Relaxed structures from a DFT study of a regular Si-Si bond near the interface of SiO2 on Si0.5Ge0.5(001) strained to Si

They can include metastable forms and reference structures, such as a clean host or a free molecule. Learned potentials proposed many of the starting structures, and made any amorphous part.

A periodic cell (Ge88H12O138Si178, charge +1, net moment 1 μB), relaxed in HSE06:
416
Lattice="10.8886 10.8886 0 -10.8886 10.8886 0 0.5626 0.159 30.5215" pbc="T T T"
O -8.025 8.163 0.15
O 2.869 8.159 0.149
O -2.51 2.672 0.275
O -2.515 13.562 0.268
Si 1.702 7.082 0.595
Si -6.95 9.319 0.635
Si 3.944 9.315 0.634
Si -6.484 15.04 0.638
Si 4.407 15.04 0.627
Si 1.698 17.97 0.588
Si -1.741 9.104 0.749
Si -9.563 12.111 0.715
Si 1.327 12.106 0.7
Si -3.379 7.341 0.777
Si -3.597 12.425 0.768
Si 7.292 12.426 0.771
Si -1.443 14.673 0.845
Si -3.378 18.23 0.778
Si -1.742 19.992 0.753
Si -1.441 3.784 0.857
Si 2.817 5.405 1.88
Ge -5.262 8.225 1.945
Ge 5.628 8.222 1.947
Si 2.818 16.293 1.87
Si -2.574 5.494 2.019
Ge 0.14 8.227 1.965
Si -8.075 10.868 2.019
Si 2.817 10.868 2.008
Ge -5.171 13.673 2.048
Ge 5.716 13.675 2.044
Si -2.573 16.38 2.015
Ge 0.138 19.112 1.967
Si -2.592 10.822 2.12
Si 8.294 10.82 2.124
Ge 0.123 2.634 2.174
Ge 0.125 13.521 2.157
Ge -6.678 6.771 3.31
Ge 4.213 6.772 3.316
Si 1.548 4.084 3.391
Ge -1.168 6.795 3.436
Si -9.397 9.542 3.43
Si 1.497 9.546 3.424
Ge -6.671 12.277 3.366
Ge 4.217 12.275 3.358
Si 1.547 14.969 3.378
Ge -1.171 17.679 3.437
Si -3.876 4.15 3.468
Si -3.999 9.555 3.475
Si 6.887 9.551 3.478
Si -3.872 15.04 3.469
Ge -1.252 12.166 3.551
Ge 9.633 12.161 3.56
Si -8.011 8.173 4.749
Si 2.88 8.18 4.749
Ge 0.186 5.397 4.846
Si -2.575 8.201 4.794
Si -7.997 13.659 4.796
Si 2.887 13.653 4.785
Ge -5.323 16.327 4.828
Ge 0.185 16.277 4.84
Ge 5.56 16.323 4.825
Si -2.582 19.082 4.795
Si -2.57 2.765 4.853
Ge 0.158 10.814 4.912
Ge -5.344 10.9 4.863
Ge 5.538 10.898 4.86
Si -2.563 13.656 4.851
Ge 0.153 21.696 4.923
Si -1.222 4.075 6.241
Ge -3.907 6.822 6.207
Ge 1.578 6.814 6.215
Si -6.725 9.516 6.205
Si 4.161 9.52 6.212
Ge -9.334 12.267 6.22
Ge -3.913 12.28 6.243
Ge 1.555 12.266 6.218
Ge 6.964 12.277 6.243
Si -6.687 14.986 6.231
Si -1.218 14.96 6.247
Si 4.192 14.976 6.222
Ge -3.908 17.71 6.223
Ge 1.575 17.691 6.212
Si -1.263 9.502 6.259
Si -1.277 20.38 6.264
Ge 0.159 2.749 7.646
Si -2.58 5.415 7.606
Si 2.886 5.434 7.646
Ge -5.304 8.214 7.613
Ge 0.158 8.183 7.627
Ge 5.58 8.219 7.625
Si -8.033 10.856 7.618
Si -2.576 10.875 7.641
Si 2.845 10.854 7.626
Si 8.293 10.866 7.642
Ge -5.29 13.674 7.641
Ge 5.575 13.66 7.639
Si -2.572 16.301 7.618
Si 2.876 16.302 7.643
Ge 0.147 19.053 7.622
Ge 0.163 13.629 7.652
Si 1.55 4.088 9.029
Ge -1.242 6.791 9.007
Si -3.918 9.543 9.023
Si 1.525 9.526 9.046
Si 6.952 9.549 9.048
Ge -6.692 12.258 8.993
Ge 4.171 12.255 9.009
Ge 9.631 12.253 9.048
Si -3.887 14.987 9.049
Si 1.546 14.963 9.046
Si 6.977 14.99 9.024
Ge -1.236 17.668 9.032
Ge 4.215 17.698 9.037
Si 1.519 20.41 9.013
Ge 4.213 6.828 9.066
Ge -1.238 12.248 9.071
Si 2.899 2.761 10.415
Ge 0.153 5.415 10.414
Si -2.591 8.17 10.393
Si 8.303 8.18 10.402
Ge -5.296 10.905 10.404
Ge 5.537 10.888 10.433
Si 2.872 13.628 10.45
Si 8.283 13.657 10.44
Ge 0.151 16.278 10.447
Si 2.862 19.095 10.418
Ge 0.143 21.733 10.432
Si 2.865 8.219 10.474
Ge 0.144 10.833 10.476
Si -2.56 13.666 10.474
Ge -5.261 16.325 10.459
Ge 5.605 16.305 10.455
Si -1.258 4.116 11.809
Si 4.238 4.081 11.832
Ge 1.54 6.779 11.845
Si -1.284 9.467 11.818
Si 9.611 9.51 11.801
Si -6.682 9.569 11.776
Ge -9.315 12.245 11.794
Ge -3.932 12.283 11.848
Ge 6.877 12.317 11.837
Si 4.203 14.972 11.848
Ge 1.56 17.671 11.823
Ge -3.892 6.812 11.858
Si 4.185 9.578 11.886
Ge 1.56 12.231 11.863
Si -1.221 14.988 11.901
Ge -3.869 17.712 11.88
Ge 0.195 2.798 13.13
Si 8.21 10.854 13.119
Si 2.936 5.417 13.231
Ge 0.063 8.094 13.231
Ge -5.314 8.254 13.18
Ge 5.617 8.251 13.242
Si -2.647 10.798 13.173
Si -7.936 10.922 13.215
Ge 0.126 19.053 13.186
Si -2.567 5.409 13.275
Si 2.854 10.875 13.346
Ge 0.18 13.619 13.26
Ge -5.266 13.711 13.31
Si 2.908 16.308 13.257
Si -2.526 16.354 13.325
Ge 5.516 13.683 13.361
Ge 9.553 12.311 14.374
Ge -1.268 12.132 14.505
Si 1.599 20.391 14.483
Si 1.588 4.06 14.578
Ge 4.271 6.831 14.631
Si 1.46 9.416 14.581
Ge 4.244 17.769 14.618
Si -3.963 9.525 14.65
Si 6.959 9.604 14.678
Ge -6.62 12.269 14.709
Si -3.855 15.039 14.738
Si 1.588 14.967 14.651
Si 6.954 15.057 14.716
Ge -1.264 6.732 14.771
Ge 4.13 12.303 14.84
Ge -1.191 17.748 14.77
Si 10.666 10.531 15.371
Si 0.059 10.72 15.872
Si 8.256 13.531 15.94
Si 2.774 8.087 15.988
Si -2.512 13.538 15.956
Si 2.798 19.091 15.988
Si 2.858 2.734 16.056
Ge 0.208 5.265 16.076
Ge 5.718 5.6 16.146
Ge -5.103 5.743 16.128
Si -2.633 8.217 16.076
Si 8.375 8.377 16.116
Ge 0.234 16.281 16.08
Ge -5.253 10.877 16.158
Ge 5.549 10.851 16.17
Si 2.998 13.914 16.253
O 1.072 11.785 16.592
O 1.876 1.717 16.969
O 10.7 10.889 17.11
Si -0.892 3.472 17.218
Si -0.827 14.512 17.236
Si 4.076 4.369 17.352
Si 1.778 6.467 17.388
Si 3.935 9.544 17.371
Si -6.892 9.619 17.372
Si -1.446 9.731 17.351
Si -3.558 12.041 17.414
Si 7.171 12.071 17.421
Si 4.18 15.558 17.387
Si 1.768 17.518 17.386
Si 0.416 1.578 17.642
Ge 6.932 7.176 17.741
Si 9.345 9.876 17.656
Si 0.783 12.905 17.728
O 2.271 13.562 17.732
Ge -3.949 7.19 17.79
O 2.945 5.431 17.901
O -2.469 10.907 17.892
O 3.015 16.599 17.913
H 3.013 10.507 18.032
H -7.807 10.574 18.052
O 8.28 11.017 18.062
H -1.239 3.843 18.604
O -5.964 14.669 18.605
H -1.276 14.922 18.578
O 1.094 7.139 18.697
O -0.884 8.915 18.656
O -4.045 12.873 18.729
O 6.647 12.982 18.652
O 4.947 14.998 18.706
O 1.02 18.192 18.669
Si 5.324 8.535 18.9
Si -5.549 8.561 18.916
O -0.975 19.928 18.906
O 0.296 12.124 19.053
O 0.429 1.235 19.194
O -3.363 4.479 19.413
Si -0.253 7.634 19.429
Si -4.603 14.246 19.374
Si 6.251 14.358 19.398
O -3.439 15.384 19.372
O -1.295 6.38 19.456
O -1.33 17.325 19.488
Si -0.286 18.569 19.527
Si -2.877 6.021 19.664
O 5.918 9.83 19.733
Si -2.917 16.914 19.652
O -4.951 9.851 19.752
O 4.753 7.5 20.042
O -6.133 7.538 20.061
Si 0.033 12.127 20.643
Si 0.069 1.212 20.762
O 0.161 8.126 20.907
O -5.056 13.984 20.883
O 5.829 14.013 20.897
O 9.356 12 21.034
O -1.552 12.072 21.018
O 0.188 18.989 21.008
Si 5.65 10.376 21.242
O 0.7 10.764 21.225
O 0.681 13.484 21.192
O -3.157 17.181 21.244
O 0.647 2.579 21.341
O -3.125 6.312 21.25
Si -5.244 10.408 21.251
O -10.149 10.744 21.344
O -6.243 11.671 21.299
O 4.696 11.669 21.314
O -7.639 13.847 21.532
O 3.261 13.813 21.567
Si 4.559 7.644 21.651
Si -6.309 7.671 21.673
O 7.072 10.801 21.848
Si -6.179 13.223 21.755
Si 4.732 13.22 21.773
Si 0.044 9.425 21.863
O -3.845 10.898 21.861
O 1.623 15.84 21.921
O 1.583 4.944 21.988
O 3.039 7.236 21.999
O 3.062 18.144 22.029
Si 0.083 20.29 21.974
O -5.95 9.202 22.076
O 4.918 9.176 22.051
O -1.536 9.696 22.104
Si -2.286 11.129 22.125
Si 1.788 14.22 22.099
Si 1.804 3.333 22.165
O 9.393 9.672 22.217
Si 8.61 11.085 22.159
O -5.329 6.692 22.489
O 5.526 6.661 22.474
Si -3.84 6.114 22.699
Si -3.873 16.979 22.69
Si 2.359 16.941 22.849
Si 2.339 6.068 22.87
O -3.901 15.423 23.145
O -3.885 4.559 23.162
O 0.781 9.152 23.26
O -5.674 13.405 23.279
O 5.254 13.403 23.291
O 0.831 20.012 23.362
O -2.123 11.809 23.57
O 8.729 11.836 23.569
O 1.501 13.716 23.599
O 3.511 16.12 23.63
O 1.625 2.802 23.671
O 3.494 5.253 23.652
O -3.123 6.962 23.874
O -3.183 17.831 23.879
O 1.368 6.713 23.975
O 1.37 17.539 23.968
Si -4.673 14.369 24.113
Si 6.233 14.389 24.127
H 1.947 14.125 24.345
H 2.058 3.245 24.406
Si 0.687 8.089 24.468
Si 0.679 18.89 24.511
O -0.864 18.576 24.749
O -0.836 7.768 24.806
O -3.66 13.429 24.939
Si -2.772 12.08 25.014
Si 8.11 12.099 25.029
O 7.242 13.46 24.973
Si 3.949 5.113 25.184
Si -2.272 7.221 25.227
O -5.534 15.223 25.183
O 5.355 15.235 25.189
Si 3.941 15.997 25.171
Si -2.307 18.088 25.215
O -3.678 10.797 25.447
O 7.204 10.814 25.456
O 2.769 4.216 25.847
O 1.406 8.688 25.761
O 2.757 15.096 25.824
O 4.067 17.452 25.841
O 4.092 6.565 25.852
O 1.33 19.416 25.87
O -2.129 5.815 26.03
O -1.543 12.329 26.029
O 9.357 12.328 26.027
O -2.176 16.694 26.039
O -2.922 8.359 26.186
O 7.974 8.371 26.162
O -5.433 8.822 26.217
O 5.46 8.831 26.231
H -8.095 10.548 26.311
Si -3.993 9.548 26.436
Si 6.902 9.555 26.438
H 2.879 10.632 26.42
O 0.798 2.674 26.687
O 0.789 13.563 26.681
Si -6.319 7.655 26.927
Si 4.572 7.664 26.937
Si -8.742 9.401 26.956
Si 2.179 9.458 26.95
Si 2.068 3.555 27.143
Si 2.063 14.445 27.129
Si -0.698 2.229 27.156
Si -0.706 13.117 27.154
O -1.49 3.609 27.494
Si -1.876 5.187 27.5
O -1.5 14.496 27.495
Si -1.892 16.073 27.506
O -7.607 8.396 27.569
O 3.268 8.397 27.556
O -7.719 13.505 27.85
O 3.168 13.511 27.838
O -3.969 10.168 27.938
O 6.937 10.169 27.942
O 5.344 15.042 27.932
O -5.556 15.057 27.939
O -5.446 6.832 28.023
O 5.443 6.847 28.042
O 1.658 4.753 28.13
O 1.112 9.948 28.067
O 1.653 15.646 28.113
O 1.128 20.84 28.088
O -0.657 6.029 28.188
O -0.664 16.919 28.174
O -3.241 5.363 28.341
O 5.418 12.349 28.279
O -5.463 12.361 28.28
O -0.518 12.064 28.376
O 10.374 12.062 28.377
O -3.247 16.249 28.363
Si -6.278 13.728 28.538
Si 4.609 13.722 28.53
Si 6.064 16.341 28.603
Si -4.831 16.35 28.617
Si -4.706 11.125 29.013
Si 6.188 11.122 29.013
Si 0.611 5.533 29.072
Si 0.145 10.754 29.078
Si 11.038 10.757 29.088
Si 0.606 16.424 29.058
O -0.963 9.736 29.691
O 9.928 9.738 29.697
O 1.437 6.719 29.792
O -5.777 10.231 29.838
O 5.122 10.22 29.835
O 1.431 17.609 29.784
H -3.108 7.253 29.871
H -3.108 18.146 29.872
O -3.614 11.793 29.988
O 7.274 11.8 29.988
O 0.022 4.495 30.145
O -6.456 14.046 30.116
O 4.429 14.046 30.107
O 0.016 15.385 30.13
H 2.486 2.254 30.231
O 5.781 5.393 30.219
H 2.485 13.136 30.213
O 5.79 16.274 30.206
O -9.94 11.218 30.41
O 0.954 11.207 30.398
